Relaxed structures from a DFT study of these cases:
- the reaction GaCl3(PMe3)* + PMe3(g) → GaCl3(PMe3)2* at a top Ga atom (originally bonded to 3 O) on bare β-Ga2O3(010)
- the reaction GaCl3(PMe3)2* + 3 H* (on O) → Ga vacancy holding 3 H + GaCl3(PMe3)2(g) at a top Ga atom (originally bonded to 3 O) on bare β-Ga2O3(010)
- the reaction Ga* + 3 HCl(g) + 2 PMe3(g) → Ga vacancy holding 3 H + GaCl3(PMe3)2(g) at a top Ga atom (originally bonded to 3 O) on bare β-Ga2O3(010)
- the etch reaction 1/2 Ga2O3(s) + 3 HCl(g) + 2 PMe3(g) → GaCl3(PMe3)2(g) + 1.5 H2O(g) of bulk Ga2O3 (C2/m)
- a top Ga atom (originally bonded to 3 O) carrying 3 Cl and 1 PMe3 (the surface has 3 H on its O atoms) on bare β-Ga2O3(010)
- a top Ga atom (originally bonded to 3 O) carrying 3 Cl and 2 PMe3 (the surface has 3 H on its O atoms) on bare β-Ga2O3(010)

They can include metastable forms and reference structures, such as a clean host or a free molecule. Learned potentials proposed many of the starting structures, and made any amorphous part.

A slab (C6Cl3Ga48H21O72P2), relaxed in r2SCAN+rVV10 with the first 40 atoms held:
152
Lattice="11.595 0 0 -2.9132 11.8541 0 0 0 27.5" pbc="T T F"
O 1.456 0.069 6.014
O 7.253 0.069 6.014
O 1.499 3.641 6.036
O 7.296 3.641 6.036
O 4.134 3.983 6
O 9.931 3.983 6
O -1.263 7.878 6
O 4.535 7.878 6
O 1.372 8.219 6.035
O 7.17 8.219 6.035
O 1.416 11.791 6.014
O 7.213 11.791 6.014
Ga 1.415 1.8 6.404
Ga 7.213 1.8 6.404
Ga -0.049 4.481 6.366
Ga 5.748 4.481 6.366
Ga 2.92 7.38 6.366
Ga 8.718 7.38 6.366
Ga 1.456 10.06 6.404
Ga 7.253 10.06 6.404
Ga 4.34 0.983 7.488
Ga 10.137 0.983 7.488
Ga 3.006 4.064 7.471
Ga 8.803 4.064 7.471
Ga -0.135 7.796 7.471
Ga 5.663 7.796 7.471
Ga -1.469 10.877 7.488
Ga 4.329 10.877 7.488
O 0.099 5.854 7.574
O 5.896 5.854 7.574
O 2.772 6.006 7.574
O 8.57 6.006 7.574
O 0.068 2.008 7.723
O 5.866 2.008 7.723
O 2.818 2.07 7.684
O 8.616 2.07 7.684
O 0.053 9.79 7.684
O 5.85 9.79 7.684
O 2.803 9.852 7.722
O 8.6 9.852 7.722
O 4.202 4.084 9.034
O 10.005 4.083 9.023
O -1.343 7.784 9.035
O 4.285 0.02 9.12
O 10.116 0.015 9.132
O 1.579 3.875 9.097
O 7.362 3.874 9.123
O 4.497 7.789 9.073
O 1.294 7.99 9.104
O -1.421 11.827 9.12
O 4.348 11.822 9.114
Ga 1.338 1.88 9.219
Ga 0.029 4.904 9.169
Ga 5.819 4.924 9.173
Ga 8.642 6.921 9.198
Ga 2.866 6.973 9.174
O 7.131 8 9.178
Ga 1.533 9.973 9.192
Ga 7.149 1.873 9.268
Ga 7.341 9.972 9.316
Ga 8.837 3.972 10.499
Ga 3.005 4.06 10.5
Ga -0.165 7.803 10.488
O 2.787 2.082 10.635
O 8.632 2.062 10.582
Ga 5.672 7.881 10.59
O 0.065 9.776 10.633
O 5.858 9.782 10.632
Ga 4.329 10.797 10.643
Ga 4.32 1.009 10.677
Ga 10.141 1.007 10.682
O 0.157 1.881 10.731
O 5.929 1.869 10.744
O 0.072 5.93 10.663
O 8.627 5.886 10.703
O 2.887 5.971 10.682
O 5.889 5.969 10.67
O 2.717 9.937 10.72
Ga -1.473 10.889 10.702
O 8.517 10.039 10.857
O 1.531 3.947 12.031
O 4.262 3.995 11.982
O 10.078 3.961 12.03
O -1.337 7.827 12.044
O 7.275 3.763 12.121
O 1.483 7.969 12.1
Ga 1.374 9.957 12.084
O 7.396 0.003 12.197
O 1.647 0.058 12.226
Ga 1.416 1.952 12.194
Ga 5.813 4.898 12.164
O 4.546 7.892 12.217
O 1.423 11.84 12.241
O 10.011 0.055 12.347
Ga 0.005 4.982 12.27
Ga 8.722 6.849 12.293
Ga 2.989 6.893 12.296
O 7.297 8.039 12.308
H 5.441 11.76 12.421
Ga 6.835 1.858 12.453
Ga 7.708 9.986 12.658
Ga 8.75 3.977 13.317
Ga 2.971 4.144 13.333
Ga 0.025 7.728 13.336
Ga 5.814 7.887 13.593
O 0.266 9.533 13.609
O 0.071 2.11 13.675
O 2.714 2.376 13.651
O 6.038 5.944 13.664
Ga 10.065 1.166 13.82
O 5.656 1.911 13.834
O 8.566 2.216 13.764
O 8.552 5.716 13.757
O 3.01 5.862 13.785
O 0.004 5.997 13.773
H 3.508 10.72 13.819
Ga 4.072 1.072 13.851
H 7.011 5.817 13.916
Ga -0.992 10.942 13.861
O 6.297 9.654 14.027
O 8.978 10.205 13.958
H 0.624 2.055 14.468
H 3.106 9.134 14.55
C 3.072 10.219 14.686
H -1.988 8.421 14.825
O 3.036 0.037 14.926
H 2.034 10.521 14.851
H 8.937 6.922 15.512
H 7.059 1.117 15.626
C 9.434 7.861 15.747
Cl 10.173 0.398 15.865
Cl 5.292 7.582 15.881
Ga 6.308 9.856 15.985
P 4.04 10.613 16.159
H -1.225 7.644 16.269
C 6.741 0.522 16.482
H -1.674 10.791 16.61
H 5.683 0.722 16.668
P 8.398 8.914 16.797
H 3.142 8.708 17.329
H 7.331 0.776 17.363
H 2.071 10.132 17.408
C -2.073 10.188 17.425
C 3.105 9.786 17.473
H 7.365 7.051 17.912
H -1.248 9.7 17.947
H -2.617 10.831 18.115
C 8.078 7.819 18.209
H 3.533 10.037 18.44
Cl 6.218 10.494 18.402
H 9.017 7.343 18.5
H 7.664 8.388 19.037

A slab (C6Cl3Ga48H21O72P2), relaxed in r2SCAN+rVV10 with the first 40 atoms held:
152
Lattice="11.595 0 0 -2.9132 11.8541 0 0 0 27.5" pbc="T T F"
O 1.456 0.069 6.014
O 7.253 0.069 6.014
O 1.499 3.641 6.036
O 7.296 3.641 6.036
O 4.134 3.983 6
O 9.931 3.983 6
O -1.263 7.878 6
O 4.535 7.878 6
O 1.372 8.219 6.035
O 7.17 8.219 6.035
O 1.416 11.791 6.014
O 7.213 11.791 6.014
Ga 1.415 1.8 6.404
Ga 7.213 1.8 6.404
Ga -0.049 4.481 6.366
Ga 5.748 4.481 6.366
Ga 2.92 7.38 6.366
Ga 8.718 7.38 6.366
Ga 1.456 10.06 6.404
Ga 7.253 10.06 6.404
Ga 4.34 0.983 7.488
Ga 10.137 0.983 7.488
Ga 3.006 4.064 7.471
Ga 8.803 4.064 7.471
Ga -0.135 7.796 7.471
Ga 5.663 7.796 7.471
Ga -1.469 10.877 7.488
Ga 4.329 10.877 7.488
O 0.099 5.854 7.574
O 5.896 5.854 7.574
O 2.772 6.006 7.574
O 8.57 6.006 7.574
O 0.068 2.008 7.723
O 5.866 2.008 7.723
O 2.818 2.07 7.684
O 8.616 2.07 7.684
O 0.053 9.79 7.684
O 5.85 9.79 7.684
O 2.803 9.852 7.722
O 8.6 9.852 7.722
O 4.195 4.085 9.041
O 9.997 4.091 9.028
O -1.348 7.79 9.03
O 4.288 0.015 9.116
O 10.107 0.013 9.129
O 1.572 3.881 9.103
O 7.359 3.874 9.121
O 4.492 7.788 9.077
O 1.293 7.988 9.117
O -1.414 11.832 9.109
O 4.349 11.821 9.113
Ga 1.339 1.888 9.236
Ga 0.023 4.91 9.181
Ga 5.814 4.921 9.171
Ga 8.633 6.928 9.191
Ga 2.866 6.962 9.181
O 7.119 7.998 9.163
Ga 1.535 9.968 9.187
Ga 7.15 1.874 9.266
Ga 7.336 9.97 9.305
Ga 2.997 4.043 10.516
Ga 8.824 3.988 10.506
Ga -0.183 7.801 10.485
Ga 4.318 1.038 10.644
O 2.785 2.084 10.637
O 8.619 2.061 10.602
Ga 5.674 7.871 10.595
O 0.064 9.776 10.641
O 5.866 9.775 10.64
Ga 4.339 10.796 10.641
Ga 10.134 0.999 10.686
O 0.146 1.875 10.717
O 0.079 5.94 10.681
O 8.626 5.91 10.7
O 2.877 5.965 10.694
O 5.883 5.962 10.669
O 2.72 9.943 10.715
Ga -1.484 10.89 10.672
O 5.943 1.86 10.752
O 8.52 10.02 10.838
O 4.265 3.988 11.999
O 10.075 4.004 12.01
O 7.302 3.788 12.099
O 1.54 3.944 12.055
O -1.337 7.854 12.056
Ga 1.389 9.951 12.069
O 1.65 0.061 12.198
Ga 5.82 4.889 12.162
O 4.537 7.883 12.213
O 1.497 7.999 12.153
O 1.412 11.84 12.224
O 4.494 11.831 12.2
O 9.989 0.026 12.329
Ga 1.263 1.971 12.306
Ga 0.014 4.981 12.3
Ga 2.986 6.885 12.306
Ga 8.72 6.86 12.295
O 7.271 8.026 12.292
Ga 6.954 1.859 12.426
H 5.457 11.729 12.43
Ga 7.63 9.98 12.614
Ga 8.778 3.98 13.322
Ga 2.965 4.148 13.35
Ga 0.021 7.752 13.346
Ga 5.79 7.864 13.602
O 0.26 9.588 13.632
Ga 4.155 1.157 13.683
O 0.082 2.122 13.692
O 8.581 2.207 13.716
O 2.781 2.375 13.693
O 6.043 5.928 13.668
Ga -1.092 10.874 13.728
Ga 10.163 1.223 13.777
O 5.759 1.886 13.822
O 8.558 5.723 13.756
O 3.004 5.864 13.799
O 0.005 6.027 13.787
H 7.023 5.811 13.909
O 8.916 10.132 13.931
H 3.484 10.828 13.856
O 6.249 9.638 14.008
H 3.107 9.206 14.515
C 3.058 10.282 14.701
O 2.916 0.118 14.865
H -2.029 8.393 14.899
H 2.016 10.551 14.878
H 2.383 0.879 15.153
H 8.846 6.901 15.531
H 7.061 1.13 15.681
Cl 10.107 0.336 15.825
C 9.349 7.827 15.807
Cl 5.21 7.582 15.859
Ga 6.286 9.907 15.944
P 4.025 10.628 16.189
H -1.334 7.579 16.356
C 6.74 0.534 16.536
H -1.782 10.731 16.648
H 5.686 0.746 16.732
P 8.293 8.878 16.837
H 3.104 8.703 17.304
H 7.338 0.773 17.415
H 2.051 10.135 17.437
C 3.082 9.777 17.481
C -2.17 10.14 17.477
H 7.225 7.015 17.908
H -1.343 9.65 17.995
C 7.927 7.782 18.235
H 8.885 10.792 18.16
Cl 6.166 10.52 18.434
H 3.521 9.993 18.452
H 8.856 7.306 18.555
H 7.484 8.35 19.047

A slab (C6Cl3Ga48H21O72P2), relaxed in r2SCAN+rVV10 with the first 40 atoms held:
152
Lattice="11.595 0 0 -2.9132 11.8541 0 0 0 27.5" pbc="T T F"
O 1.456 0.069 6.014
O 7.253 0.069 6.014
O 1.499 3.641 6.036
O 7.296 3.641 6.036
O 4.134 3.983 6
O 9.931 3.983 6
O -1.263 7.878 6
O 4.535 7.878 6
O 1.372 8.219 6.035
O 7.17 8.219 6.035
O 1.416 11.791 6.014
O 7.213 11.791 6.014
Ga 1.415 1.8 6.404
Ga 7.213 1.8 6.404
Ga -0.049 4.481 6.366
Ga 5.748 4.481 6.366
Ga 2.92 7.38 6.366
Ga 8.718 7.38 6.366
Ga 1.456 10.06 6.404
Ga 7.253 10.06 6.404
Ga 4.34 0.983 7.488
Ga 10.137 0.983 7.488
Ga 3.006 4.064 7.471
Ga 8.803 4.064 7.471
Ga -0.135 7.796 7.471
Ga 5.663 7.796 7.471
Ga -1.469 10.877 7.488
Ga 4.329 10.877 7.488
O 0.099 5.854 7.574
O 5.896 5.854 7.574
O 2.772 6.006 7.574
O 8.57 6.006 7.574
O 0.068 2.008 7.723
O 5.866 2.008 7.723
O 2.818 2.07 7.684
O 8.616 2.07 7.684
O 0.053 9.79 7.684
O 5.85 9.79 7.684
O 2.803 9.852 7.722
O 8.6 9.852 7.722
O 4.203 4.079 9.034
O 9.996 4.069 9.026
O -1.336 7.789 9.032
O 4.302 0.02 9.117
O 10.095 0.025 9.138
O 1.576 3.876 9.092
O 7.36 3.867 9.126
O 4.495 7.79 9.072
O 1.296 7.987 9.107
O -1.417 11.821 9.123
O 4.35 11.824 9.114
Ga 1.346 1.877 9.242
Ga 7.139 1.872 9.235
Ga 0.026 4.899 9.174
Ga 5.812 4.925 9.17
Ga 8.642 6.943 9.188
Ga 2.867 6.963 9.179
O 7.129 8.011 9.168
Ga 1.527 9.972 9.19
Ga 7.349 9.98 9.319
Ga 3 4.032 10.508
Ga 8.821 4.009 10.494
Ga -0.158 7.793 10.489
O 2.797 2.081 10.613
Ga 5.675 7.883 10.588
O 0.067 9.785 10.635
O 5.862 9.778 10.626
Ga 4.329 10.779 10.631
Ga 4.316 1.033 10.659
Ga 10.146 0.991 10.707
O 0.153 1.866 10.727
O 5.945 1.869 10.735
O 8.588 2.046 10.663
O 0.076 5.92 10.671
O 8.613 5.916 10.69
O 2.9 5.955 10.682
O 5.892 5.977 10.657
O 2.715 9.932 10.718
Ga -1.468 10.914 10.724
O 8.521 10.056 10.863
O 1.552 3.942 12.026
O 4.284 3.981 11.989
O 10.052 4.012 11.988
O -1.333 7.835 12.038
O 7.295 3.809 12.105
O 1.486 7.963 12.092
Ga 1.372 9.95 12.077
Ga 5.811 4.917 12.15
O 4.551 7.883 12.217
O 4.501 11.814 12.201
O 1.466 11.852 12.225
O 1.669 0.069 12.261
Ga 7.104 1.865 12.252
Ga 1.265 1.964 12.344
Ga 0.017 4.951 12.288
Ga 2.991 6.885 12.291
Ga 8.727 6.861 12.29
O 7.294 8.042 12.308
O 9.989 0.036 12.358
H 5.461 11.687 12.438
Ga 7.698 9.995 12.665
Ga 8.788 3.996 13.319
Ga 2.966 4.143 13.329
Ga 0.028 7.721 13.328
O -0.006 2.257 13.633
O 2.788 2.371 13.631
Ga 5.816 7.877 13.6
O 0.264 9.531 13.596
O 5.731 1.822 13.735
O 8.529 2.215 13.722
O 6.053 5.933 13.664
Ga 3.997 1.008 13.779
Ga 10.159 1.243 13.794
O 8.561 5.731 13.763
O 3.021 5.859 13.783
O 0.004 5.996 13.771
H 3.522 10.711 13.827
H 7.036 5.818 13.9
Ga -1.01 10.927 13.887
O 6.284 9.646 14.027
O 8.973 10.172 13.97
H 3.117 9.107 14.504
H 6.197 1.935 14.57
C 3.074 10.186 14.675
H 2.032 10.478 14.837
H -1.994 8.406 14.88
O 0.175 11.83 14.939
H 8.9 6.93 15.576
Cl 10.079 0.373 15.832
C 9.41 7.864 15.808
H 7.305 1.036 15.875
Cl 5.31 7.557 15.883
Ga 6.325 9.89 15.968
P 4.025 10.527 16.173
H -1.258 7.636 16.341
H 5.637 0.682 16.492
C 6.7 0.431 16.551
H -1.739 10.845 16.624
P 8.375 8.939 16.835
H 3.06 8.603 17.24
H 2.047 10.059 17.421
C -2.11 10.232 17.445
C 3.068 9.672 17.45
H 7.067 0.605 17.563
H 7.342 7.089 17.97
H -1.267 9.763 17.956
H -2.66 10.865 18.14
C 8.041 7.871 18.265
H 3.52 9.848 18.423
Cl 6.16 10.533 18.42
H 8.98 7.412 18.581
H 7.607 8.453 19.072

A slab (C6Cl3Ga48H21O72P2), relaxed in r2SCAN+rVV10 with the first 40 atoms held:
152
Lattice="11.595 0 0 -2.9132 11.8541 0 0 0 27.5" pbc="T T F"
O 1.456 0.069 6.014
O 7.253 0.069 6.014
O 1.499 3.641 6.036
O 7.296 3.641 6.036
O 4.134 3.983 6
O 9.931 3.983 6
O -1.263 7.878 6
O 4.535 7.878 6
O 1.372 8.219 6.035
O 7.17 8.219 6.035
O 1.416 11.791 6.014
O 7.213 11.791 6.014
Ga 1.415 1.8 6.404
Ga 7.213 1.8 6.404
Ga -0.049 4.481 6.366
Ga 5.748 4.481 6.366
Ga 2.92 7.38 6.366
Ga 8.718 7.38 6.366
Ga 1.456 10.06 6.404
Ga 7.253 10.06 6.404
Ga 4.34 0.983 7.488
Ga 10.137 0.983 7.488
Ga 3.006 4.064 7.471
Ga 8.803 4.064 7.471
Ga -0.135 7.796 7.471
Ga 5.663 7.796 7.471
Ga -1.469 10.877 7.488
Ga 4.329 10.877 7.488
O 0.099 5.854 7.574
O 5.896 5.854 7.574
O 2.772 6.006 7.574
O 8.57 6.006 7.574
O 0.068 2.008 7.723
O 5.866 2.008 7.723
O 2.818 2.07 7.684
O 8.616 2.07 7.684
O 0.053 9.79 7.684
O 5.85 9.79 7.684
O 2.803 9.852 7.722
O 8.6 9.852 7.722
O 4.208 4.083 9.029
O 9.998 4.066 9.027
O -1.34 7.791 9.029
O 4.3 0.019 9.118
O 10.099 0.026 9.138
O 1.579 3.877 9.089
O 7.361 3.869 9.127
O 4.493 7.789 9.074
O 1.294 7.983 9.111
O -1.419 11.816 9.125
O 4.351 11.825 9.114
Ga 1.347 1.872 9.239
Ga 7.14 1.874 9.235
Ga 0.026 4.898 9.174
Ga 5.817 4.931 9.172
Ga 8.638 6.943 9.188
Ga 2.866 6.961 9.181
O 7.126 8.012 9.168
Ga 1.528 9.97 9.19
Ga 7.348 9.981 9.317
Ga 3.004 4.027 10.496
Ga 8.825 4.013 10.501
Ga -0.17 7.787 10.487
O 2.793 2.075 10.609
Ga 5.671 7.892 10.592
O 0.07 9.777 10.638
O 5.867 9.787 10.624
Ga 4.331 10.783 10.633
Ga 4.319 1.032 10.659
Ga 10.144 0.997 10.702
O 0.153 1.869 10.721
O 5.949 1.865 10.737
O 8.586 2.049 10.662
O 0.077 5.916 10.673
O 8.616 5.918 10.688
O 2.909 5.956 10.691
O 5.893 5.984 10.663
O 2.717 9.934 10.714
Ga -1.465 10.903 10.723
O 8.521 10.048 10.867
O 1.55 3.945 12.021
O 4.288 3.951 11.966
O 10.04 4 12.001
O -1.328 7.822 12.042
O 7.293 3.82 12.099
Ga 5.819 4.905 12.141
O 1.507 7.965 12.108
Ga 1.38 9.945 12.078
O 4.545 7.938 12.22
O 1.468 11.847 12.225
O 4.505 11.817 12.204
O 1.67 0.059 12.259
Ga 1.262 1.949 12.334
Ga 7.113 1.871 12.253
Ga -0.001 4.941 12.291
Ga 8.723 6.843 12.307
Ga 3.011 6.904 12.284
O 7.284 8.023 12.31
O 9.996 0.052 12.356
H 5.464 11.688 12.44
Ga 7.706 10.01 12.665
Ga 8.753 4.043 13.343
Ga 2.958 4.108 13.29
Ga 0.032 7.716 13.326
O 0.007 2.267 13.629
O 2.784 2.35 13.626
Ga 5.856 7.893 13.595
O 0.27 9.526 13.597
O 5.73 1.828 13.733
O 8.52 2.239 13.718
O 5.751 5.914 13.682
Ga 4.005 0.997 13.78
Ga 10.152 1.281 13.778
O 3.145 5.828 13.777
O 8.604 5.763 13.768
O 0.109 5.991 13.767
H 3.527 10.73 13.836
Ga -1.003 10.921 13.888
H 4.79 5.847 13.965
O 6.3 9.668 14.02
O 8.981 10.165 13.971
H 3.145 9.125 14.517
H 6.195 1.948 14.567
C 3.09 10.203 14.689
H -1.972 8.406 14.915
H 2.046 10.483 14.856
O 0.182 11.824 14.941
H 8.798 6.962 15.526
Cl 10.099 0.403 15.819
C 9.362 7.85 15.817
H 7.317 1.068 15.866
Cl 5.329 7.591 15.892
Ga 6.351 9.944 15.959
P 4.048 10.557 16.179
H -1.345 7.54 16.373
C 6.718 0.463 16.548
H 5.654 0.709 16.492
H -1.722 10.838 16.623
P 8.364 8.954 16.844
H 3.106 8.635 17.271
H 2.079 10.083 17.436
C -2.097 10.229 17.446
C 3.104 9.706 17.468
H 7.088 0.642 17.557
H 7.299 7.129 17.985
H -1.257 9.748 17.951
H -2.633 10.87 18.144
C 8.004 7.906 18.28
H 3.556 9.899 18.438
Cl 6.18 10.61 18.424
H 8.935 7.44 18.608
H 7.569 8.501 19.077

A molecule (C6Cl3GaH18P2), relaxed in r2SCAN+rVV10:
30
C6Cl3GaH18P2
Ga 0 0.001 0.001
Cl 0.7 -1.46 -1.607
Cl -2.217 0.149 0.52
Cl 1.515 1.314 1.09
P -0.278 1.713 -1.678
C -0.877 3.281 -0.996
C 1.262 2.109 -2.544
C -1.464 1.252 -2.967
H -0.165 3.629 -0.247
H -1.836 3.105 -0.508
H -0.991 4.034 -1.777
H 1.105 2.881 -3.299
H 1.995 2.45 -1.813
H 1.639 1.202 -3.016
H -1.116 0.339 -3.45
H -1.571 2.045 -3.709
H -2.428 1.051 -2.499
P 0.279 -1.713 1.678
C -0.752 -3.171 1.375
C 1.979 -2.325 1.787
C -0.149 -1.146 3.344
H -0.494 -3.583 0.399
H -1.797 -2.861 1.355
H -0.604 -3.928 2.147
H 2.074 -3.095 2.555
H 2.265 -2.733 0.818
H 2.637 -1.488 2.019
H 0.486 -0.297 3.597
H -0.014 -1.941 4.079
H -1.187 -0.815 3.345
